Relaxed structures: amorphous Ni62N32P6

A learned potential made each cell by melting and quenching, and DFT then relaxed it at 0 K.

A cell of the glass, with its volume free (32 N, 62 Ni and 6 P atoms), relaxed in r2SCAN:
100
Lattice="10.2384 0 0 0 10.2384 0 0 0 10.2384" pbc="T T T"
N 9.138 2.926 0.071
N 5.78 3.243 0.108
N 2.478 9.094 0.176
Ni 4.507 6.58 0.364
N 9.505 10.006 0.4
Ni 6.908 8.096 0.465
N 5.338 0.498 0.615
Ni 7.444 3.007 0.683
Ni 9.235 6.982 0.721
Ni 4.258 9.206 0.701
Ni 2.768 4.856 0.816
N 5.416 7.857 1.444
Ni 8.524 0.856 1.455
Ni 2.083 8.122 1.633
Ni 9.897 2.904 1.681
Ni 4.968 3.426 1.73
N 4.268 5.215 1.747
P 0.488 5.849 1.824
N 8.153 8.101 1.835
Ni 3.872 1.202 2.01
P 1.775 0.814 2.087
Ni 6.213 1.092 2.133
Ni 9.728 9.014 2.058
Ni 5.476 6.337 2.494
N 1.231 9.566 2.528
N 0.184 4.464 2.678
N 0.889 2.014 2.821
N 3.582 2.904 2.763
Ni 1.926 3.671 2.77
N 1.451 6.795 2.837
Ni 5.244 8.974 2.933
N 7.78 1.076 3.07
Ni 3.101 5.819 3.167
Ni 8.489 7.043 3.231
Ni 7.665 9.48 3.386
N 6.811 6.313 3.743
Ni 2.862 9.781 3.671
Ni 9.439 1.501 3.758
P 4.828 0.536 4.046
Ni 7.001 2.247 4.243
Ni 0.548 7.653 4.332
Ni 4.444 2.815 4.385
Ni 0.333 4.785 4.617
Ni 8.031 5.149 4.578
N 9.498 6.306 4.615
Ni 1.366 2.286 4.704
Ni 4.009 7.801 4.69
Ni 5.371 5.561 4.755
Ni 6.589 7.808 4.823
N 3.662 6.053 5.011
N 2.208 8.494 4.962
N 7.6 3.581 5.257
N 7.126 9.625 5.279
Ni 1.106 10.085 5.445
N 10.212 1.309 5.499
N 2.914 2.748 5.526
Ni 2.68 4.592 5.533
Ni 3.405 0.975 5.727
N 9.943 8.707 5.726
Ni 8.84 10.184 5.65
Ni 5.963 0.708 5.931
Ni 8.986 2.689 5.916
Ni 6.128 3.509 6.177
N 1.077 5.142 6.251
Ni 9.268 7.046 6.319
N 7.411 7.17 6.426
P 2.453 8.409 6.653
Ni 3.852 6.571 6.881
Ni 4 2.999 7.022
Ni 6.355 5.766 7.008
Ni 6.866 8.889 6.997
Ni 4.402 9.201 6.959
Ni 0.207 1.463 7.367
Ni 1.346 6.593 7.354
Ni 0.373 8.899 7.436
N 9.768 3.184 7.5
N 5.265 4.301 7.602
P 4.53 1 7.739
Ni 2.397 0.179 7.827
Ni 0.922 4.267 7.832
N 7.735 5.192 8.212
Ni 7.899 6.95 8.53
Ni 5.426 7.627 8.548
N 1.311 1.378 8.816
Ni 8.749 3.865 8.839
Ni 3.845 4.712 8.809
N 3.987 6.574 8.782
P 10.033 7.288 8.856
N 6.928 8.67 8.863
Ni 2.494 2.717 8.95
Ni 6.366 4.398 9.129
Ni 5.882 10.183 9.112
Ni 2.678 7.776 9.198
Ni 8.646 9.114 9.33
N 2.075 4.431 9.373
Ni 4.62 1.875 9.852
Ni 0.886 5.752 9.913
Ni 0.696 9.11 9.879
Ni 10.096 1.377 9.977
Ni 2.334 0.697 10.232

A cell of the glass, with its volume free (32 N, 62 Ni and 6 P atoms), relaxed in r2SCAN:
100
Lattice="10.2607 0 0 0 10.2607 0 0 0 10.2607" pbc="T T T"
Ni 6.703 3.223 0.137
Ni 3.688 6.156 0.239
Ni 8.618 1.897 0.282
Ni 1.907 3.602 0.334
Ni 3.064 1.133 0.451
Ni 5.695 1.104 0.741
N 8.348 3.711 0.706
Ni 5.988 6.794 0.966
Ni 4.806 9.127 1.078
Ni 9.824 4.578 1.228
Ni 0.037 7.55 1.247
N 1.132 8.992 1.418
P 8.121 7.201 1.455
N 4.322 7.354 1.536
Ni 9.953 10.162 1.477
Ni 5.195 4.437 1.739
Ni 1.595 5.672 1.69
Ni 2.621 7.924 1.84
P 4.216 2.478 1.886
N 9.372 1.588 2.011
N 1.045 3.868 1.971
N 6.143 10.039 2.031
Ni 7.765 0.685 2.442
Ni 8.268 3.22 2.601
Ni 7.073 8.605 2.849
Ni 4.72 0.526 2.95
Ni 0.418 2.409 2.994
Ni 9.352 6.146 2.994
Ni 3.948 6.259 2.999
Ni 0.857 8.985 3.239
Ni 6.903 6.06 3.335
N 8.24 4.805 3.478
N 5.403 5 3.496
Ni 5.695 3.02 3.631
Ni 1.757 4.22 3.676
P 8.995 9.484 3.707
N 7.362 2.081 3.783
Ni 3.399 2.444 4.045
Ni 1.379 6.709 3.96
Ni 3.153 8.619 4.141
N 2.764 5.595 4.318
N 1.604 2.477 4.444
N 4.606 9.652 4.39
N 6.557 7.414 4.589
Ni 8.985 2.159 4.827
Ni 8.357 7.648 4.846
N 1.709 9.485 4.845
Ni 0.819 0.854 4.896
N 9.256 0.296 5.024
Ni 9.128 4.714 5.036
Ni 4.381 5.19 5.107
Ni 6.204 9.152 5.109
N 4.845 2.21 5.23
Ni 3.9 0.624 5.532
Ni 6.678 1.85 5.497
Ni 0.223 8.567 5.533
P 0.017 6.444 5.727
Ni 2.022 5.335 6.005
Ni 0.826 2.992 6.087
Ni 5.84 7.06 6.251
N 6.771 0.128 6.374
Ni 3.801 3.131 6.39
Ni 8.529 9.742 6.539
P 8.575 3.303 6.63
N 5.37 5.33 6.588
Ni 2.079 9.589 6.661
N 7.069 2.963 7.126
N 2.238 3.842 7.074
N 3.646 0.038 7.22
Ni 9.04 7.298 7.349
Ni 9.812 5.042 7.437
N 9.864 3.053 7.614
Ni 1.323 7.224 7.554
Ni 6.536 8.995 7.668
Ni 5.671 4.042 7.825
N 5.179 7.875 7.806
Ni 6.716 1.236 7.858
N 4.474 2.536 8.145
Ni 4.599 6.182 8.084
N 8.365 8.832 8.186
Ni 3.664 8.665 8.291
N 1.658 8.838 8.281
Ni 2.608 2.488 8.376
Ni 2.263 5.046 8.427
Ni 4.402 0.768 8.705
Ni 10.18 9.25 8.693
N 8.916 6.047 8.771
Ni 0.181 1.835 8.936
Ni 8.054 10.214 9.359
Ni 0.284 6.02 9.593
Ni 8.166 7.597 9.567
N 6.943 1.428 9.671
P 5.588 5.11 9.821
N 9.766 0.429 9.891
N 1.698 1.972 9.851
Ni 4.419 3.168 9.939
N 3.713 9.746 9.987
N 1.992 5.499 10.144
Ni 1.992 9.068 10.076
Ni 7.829 5.352 10.159

A cell of the glass, with its volume free (32 N, 62 Ni and 6 P atoms), relaxed in r2SCAN:
100
Lattice="10.2562 0 0 0 10.2562 0 0 0 10.2562" pbc="T T T"
N 0.829 7.73 0.037
Ni 0.714 9.607 0.044
N 9.245 4.813 0.144
Ni 5.948 5.158 0.339
Ni 1.84 6.126 0.33
Ni 0.466 3.807 0.38
Ni 9.714 6.497 0.481
Ni 5.67 8.516 0.594
N 9.397 0.201 0.702
Ni 3.046 9.856 0.977
Ni 4.043 1.932 1.187
P 6.95 2.868 1.293
Ni 6.143 0.807 1.446
Ni 1.587 1.678 1.46
N 5.774 6.818 1.501
Ni 7.626 7.2 1.48
Ni 3.986 6.385 1.555
Ni 8.814 1.778 1.69
Ni 8.67 4.384 1.771
N 6.154 4.119 2.007
Ni 1.178 8.056 1.951
N 2.871 2.875 2.211
N 2.134 6.377 2.219
Ni 1.901 4.472 2.308
Ni 4.326 4.053 2.457
Ni 10.037 10.062 2.476
Ni 0.119 6.078 2.867
N 6.048 10.021 2.901
P 2.017 10.206 2.87
P 9.283 7.99 2.989
Ni 6.024 8.159 2.978
Ni 4.262 10.05 3.128
Ni 6.079 5.638 3.153
N 9.18 1.241 3.44
N 9.199 4.662 3.529
Ni 7.544 0.39 3.621
Ni 0.558 1.967 3.625
Ni 3.039 7.073 3.693
Ni 2.797 2.96 4.018
P 0.445 4.104 4.025
N 4.41 8.391 4.053
N 6.965 6.773 4.203
P 4.208 5.232 4.365
Ni 1.26 8.798 4.423
Ni 8.625 5.941 4.749
Ni 7.74 8.341 4.784
Ni 2.25 0.789 5.007
N 1.733 7.033 5.049
Ni 9.215 0.93 5.248
N 7.784 10.042 5.42
P 4.852 8.247 5.626
Ni 0.938 5.521 5.71
Ni 5.971 6.2 5.669
N 2.612 2.405 5.769
Ni 0.751 2.829 5.972
Ni 3.434 4.083 6.041
N 1.99 9.552 6.014
Ni 3.408 6.589 6.123
Ni 6.121 9.925 6.217
N 7.744 5.892 6.434
Ni 8.895 7.254 6.723
Ni 3.674 9.781 6.729
Ni 1.384 7.826 6.757
Ni 4.064 1.93 6.906
N 4.909 3.581 6.932
Ni 9.145 4.64 6.893
Ni 0.601 0.113 6.962
N 0.679 4.316 7.076
Ni 8.463 9.64 7.153
N 10.006 8.6 7.253
Ni 8.935 2.117 7.387
Ni 6.415 2.845 7.437
N 5.042 0.501 7.506
Ni 4.759 5.096 7.842
N 7.998 3.584 7.925
Ni 1.995 5.45 7.946
N 2.827 7.097 7.883
Ni 7.149 5.236 8.085
Ni 6.653 0.669 8.447
N 8.463 0.721 8.432
Ni 1.134 3.2 8.444
N 1.455 10.234 8.685
Ni 7.062 7.525 8.897
Ni 9.71 7.915 8.897
Ni 2.523 8.736 8.89
N 5.804 6.138 9.009
Ni 2.66 1.286 9.199
Ni 4.159 7.025 9.229
Ni 4.672 9.926 9.168
Ni 9.866 1.341 9.527
N 1.903 4.596 9.598
N 3.917 2.535 9.736
Ni 5.724 2.634 9.788
Ni 8.097 3.583 9.782
Ni 8.134 9.549 9.862
N 1.158 2.191 9.982
Ni 3.647 4.304 10.028
N 8.332 7.715 10.149
N 6.34 10.122 10.123
N 3.898 8.603 10.224

A cell of the glass, with its volume free (32 N, 62 Ni and 6 P atoms), relaxed in r2SCAN:
100
Lattice="10.2329 0 0 0 10.2329 0 0 0 10.2329" pbc="T T T"
N 4.294 7.964 0.095
N 1.261 9.928 0.083
Ni 7.787 6.514 0.31
N 6.902 3.33 0.616
Ni 0.546 7.025 0.6
Ni 0.808 2.806 0.652
N 9.09 7.72 0.733
Ni 2.629 0.624 0.883
P 3.107 2.783 0.938
Ni 4.861 6.378 1.001
Ni 10.149 0.568 1.175
Ni 6.705 1.641 1.271
Ni 3.205 8.538 1.426
Ni 9.852 4.766 1.565
Ni 2.651 6.085 2.051
Ni 4.325 4.123 2.232
N 0.848 6.185 2.158
Ni 8.02 7.936 2.174
Ni 4.299 1.522 2.271
N 0.165 3.199 2.304
Ni 7.461 3.685 2.277
P 8.016 5.763 2.406
N 3.464 10.038 2.404
Ni 1.893 3.554 2.69
N 4.327 5.89 2.772
N 5.981 1.087 2.916
N 0.082 0.453 2.969
Ni 9.168 1.922 3.01
Ni 1.31 7.764 3.093
Ni 1.873 0.035 3.278
Ni 7.393 0.08 3.362
Ni 6.007 5.549 3.522
Ni 4.968 9.846 3.559
Ni 10.01 5.949 3.658
Ni 9.584 9.188 3.657
Ni 5.976 2.736 3.824
N 7.848 8.654 3.834
N 7.916 2.934 3.967
Ni 3.612 6.841 4.354
N 0.057 7.639 4.425
Ni 6.339 7.869 4.364
N 2.121 3.522 4.556
Ni 8.027 4.669 4.56
N 4.64 8.4 4.614
Ni 3.138 1.766 4.685
Ni 3.99 4.271 4.774
Ni 0.218 0.793 4.887
N 7.117 6.242 4.96
N 1.997 0.436 5.15
N 4.708 2.533 5.132
N 9.888 4.68 5.161
Ni 8.606 7.541 5.272
Ni 8.046 1.758 5.355
Ni 3.27 9.364 5.358
P 0.891 3.76 5.59
N 2.516 7.564 5.802
Ni 5.728 5.712 6.012
Ni 0.725 7.428 6.04
Ni 5.057 0.921 6.059
N 9.443 0.902 6.371
N 4.182 4.937 6.495
Ni 5.182 8.321 6.527
N 6.672 1.547 6.694
Ni 4.864 3.32 6.848
Ni 2.911 6.111 6.91
Ni 2.47 0.798 6.982
Ni 0.374 2.169 6.956
Ni 9.207 4.458 7.004
Ni 7.902 0.329 7.208
P 9.177 6.687 7.304
N 6.109 6.927 7.364
Ni 2.437 8.51 7.486
Ni 10.135 9.81 7.589
Ni 7.147 3.035 7.68
Ni 7.467 8.078 7.718
Ni 1.518 4.109 7.78
P 4.216 9.824 7.795
N 1.974 2.331 7.957
Ni 7.242 5.632 8.28
Ni 0.889 6.536 8.326
Ni 5.798 1.092 8.429
N 8.478 9.48 8.522
N 5.35 3.011 8.58
N 8.315 4.101 8.584
N 2.416 5.519 8.595
Ni 3.55 2.588 8.923
Ni 5.386 7.155 9.03
Ni 1.212 1.19 9.118
Ni 9.381 8.036 9.186
P 1.264 8.652 9.279
Ni 9.516 5.167 9.396
Ni 2.844 7.06 9.606
Ni 8.136 0.616 9.776
N 9.782 1.634 9.914
Ni 4.958 9.603 9.911
N 6.191 5.774 10.001
N 6.361 0.494 10.1
Ni 8.514 2.999 10.111
Ni 5.411 4.103 10.065
Ni 2.927 4.683 10.158

A cell of the glass, with its volume free (32 N, 62 Ni and 6 P atoms), relaxed in r2SCAN:
100
Lattice="10.2436 0 0 0 10.2436 0 0 0 10.2436" pbc="T T T"
Ni 8.572 6.787 0.09
P 2.375 7.172 0.132
Ni 7.538 4.211 0.21
Ni 0.385 5.177 0.317
Ni 4.94 10.178 0.444
Ni 7.375 1.562 0.528
Ni 2.923 5.113 0.496
Ni 6.432 8.191 0.734
Ni 2.408 2.817 0.907
N 9.342 3.866 0.905
N 1.219 1.445 1.223
Ni 9.663 2.009 1.183
N 8.687 0.389 1.28
Ni 5.348 5.037 1.329
Ni 4.172 7.328 1.449
Ni 4.816 2.401 1.538
N 5.936 1.031 1.565
N 3.854 3.904 1.574
Ni 0.33 10.082 1.58
N 5.119 8.872 1.811
Ni 8.592 8.912 2.027
Ni 1.881 7.864 2.14
P 8.905 4.707 2.272
Ni 7.227 6.185 2.361
Ni 9.571 6.773 2.374
N 0.212 8.459 2.405
Ni 2.3 0.964 2.658
Ni 4.722 0.246 2.856
Ni 7.252 0.672 2.888
N 3.403 7.233 3.119
Ni 6.91 3.878 3.153
N 7.972 7.64 3.22
Ni 6.405 8.667 3.19
N 5.747 5.337 3.263
Ni 4.3 4.011 3.372
Ni 9.085 3.063 3.639
Ni 2.021 3.315 3.561
N 7.461 2.269 3.827
N 3.246 0.012 3.909
Ni 2.116 6.223 3.972
Ni 4.987 6.917 4.068
Ni 0.455 8.087 4.226
N 0.422 3.496 4.28
N 2.9 4.652 4.341
Ni 3.093 8.452 4.471
N 7.023 9.92 4.497
Ni 3.705 1.748 4.62
Ni 8.296 8.516 4.852
Ni 8.392 0.951 4.997
N 0.717 6.459 5.045
Ni 0.557 1.909 5.189
Ni 5.716 4.944 5.206
P 10.189 9.936 5.328
N 5.302 1.777 5.421
Ni 2.154 0.036 5.544
Ni 6.789 2.829 5.511
N 5.64 6.682 5.726
Ni 9.785 4.103 5.81
Ni 6.158 0.322 6.027
Ni 3.098 4.033 6.045
Ni 9.519 6.737 6.022
N 2.701 8.582 6.287
Ni 1.882 6.91 6.451
P 2.282 2.018 6.593
Ni 7.236 6.106 6.627
N 8.084 7.813 6.618
P 9.174 2.108 6.673
Ni 4.397 7.682 6.707
N 6.412 4.291 6.77
N 5.597 9.105 6.854
Ni 4.43 2.082 6.971
N 8.932 5.219 6.983
Ni 9.36 9.045 7.147
N 2.042 5.072 7.196
Ni 0.654 0.746 7.369
Ni 8.077 3.686 7.671
Ni 0.311 5.412 7.875
Ni 6.99 8.657 7.888
Ni 2.51 9.316 7.946
Ni 4.849 10.051 8.124
Ni 2.251 3.542 8.305
Ni 5.155 4.607 8.267
N 4.712 6.642 8.281
Ni 2.987 6.106 8.412
Ni 6.307 1.684 8.602
N 4.941 2.84 8.556
Ni 8.923 1.506 8.727
Ni 0.882 7.614 8.796
P 0.115 9.679 9.014
Ni 6.359 6.551 9.116
Ni 3.832 1.689 9.334
N 7.633 2.729 9.269
N 9.944 6.351 9.327
Ni 4.177 8.092 9.336
N 3.491 10.063 9.431
N 7.517 7.984 9.519
Ni 1.795 0.491 9.944
N 5.986 4.928 9.9
Ni 8.328 9.647 9.913
N 1.686 4.014 9.977

A cell of the glass, with its volume free (32 N, 62 Ni and 6 P atoms), relaxed in r2SCAN:
100
Lattice="10.2103 0 0 0 10.2103 0 0 0 10.2103" pbc="T T T"
Ni 6.344 5.135 0.217
Ni 3.092 8.349 0.204
Ni 4.016 0.73 0.278
P 9.53 7.669 0.288
N 6.894 9.871 0.449
N 8.841 6.188 0.608
Ni 2.735 2.883 0.681
N 6.307 3.299 0.835
N 1.401 4.081 0.798
Ni 9.958 4.718 0.885
Ni 4.089 6.009 1.038
N 10.163 0.493 1.141
Ni 6.354 1.347 1.1
Ni 8.607 9.526 1.081
Ni 6.217 8.279 1.183
Ni 0.782 8.935 1.347
N 5.911 6.448 1.431
Ni 8.019 3.146 1.47
N 4.737 0.875 1.993
N 2.522 8.596 1.962
Ni 1.36 1.222 2.102
Ni 7.669 6.115 2.095
Ni 4.253 9.268 2.33
Ni 5.882 3.388 2.608
Ni 1.821 4.141 2.588
P 3.972 4.478 2.588
Ni 9.148 1.1 2.766
Ni 3.651 2.19 2.828
N 9.111 2.899 2.882
Ni 2.971 7.149 3.033
N 5.951 8.816 3.085
Ni 5.437 6.998 3.189
Ni 7.746 8.367 3.344
Ni 5.771 0.642 3.514
Ni 2.055 9.564 3.545
N 2.276 1.204 3.661
Ni 9.825 4.342 3.652
N 4.1 5.709 3.756
Ni 10.137 8.34 3.814
N 8.996 9.745 3.757
P 8.917 6.453 3.88
Ni 7.851 2.666 4.207
N 6.47 4.128 4.201
Ni 0.887 6.226 4.309
N 1.672 7.835 4.282
N 1.452 4.51 4.372
Ni 1.548 2.679 4.546
Ni 5.433 2.757 4.943
Ni 5.504 8.734 4.873
Ni 10.109 0.543 4.977
N 6.732 1.347 4.997
Ni 5.445 5.396 5.089
Ni 3.282 0.982 5.167
Ni 7.759 9.971 5.176
Ni 7.856 4.901 5.268
Ni 2.729 5.204 5.639
Ni 7.625 7.278 5.699
N 0.213 2.26 5.809
Ni 1.664 8.869 5.777
Ni 5.398 0.605 6.112
P 9.134 3.25 6.11
P 3.763 9.158 6.247
N 4.239 2.123 6.256
N 8.337 8.767 6.429
N 4.401 5.677 6.586
N 0.519 10 6.631
Ni 7.59 1.642 6.702
Ni 4.361 3.829 6.866
N 7.968 5.939 6.91
Ni 5.091 7.418 6.885
Ni 9.64 5.142 7.033
Ni 6.816 9.273 7.215
Ni 6.27 5.359 7.385
P 1.515 4.834 7.502
Ni 10.058 1.401 7.603
Ni 9.762 8.838 7.561
Ni 2.096 0.019 7.697
Ni 4.434 1.631 8.011
Ni 3.286 6.008 7.983
N 8.16 1.414 8.409
N 1.453 1.764 8.437
Ni 2.644 3.199 8.425
Ni 8.435 3.29 8.435
N 5.927 8.279 8.39
Ni 4.407 9.422 8.369
N 7.003 4.458 8.805
Ni 8.221 6.028 8.854
N 9.188 7.66 8.869
Ni 6.593 0.732 8.997
Ni 5.569 3.285 9.309
Ni 5.043 7.151 9.434
Ni 7.509 8.545 9.42
N 2.892 9.901 9.416
Ni 0.581 3.039 9.521
N 3.965 2.418 9.602
N 3.245 6.635 9.707
Ni 2.011 5.282 9.813
Ni 1.265 0.593 9.887
Ni 9.07 1.351 10.066
N 9.08 3.279 10.195
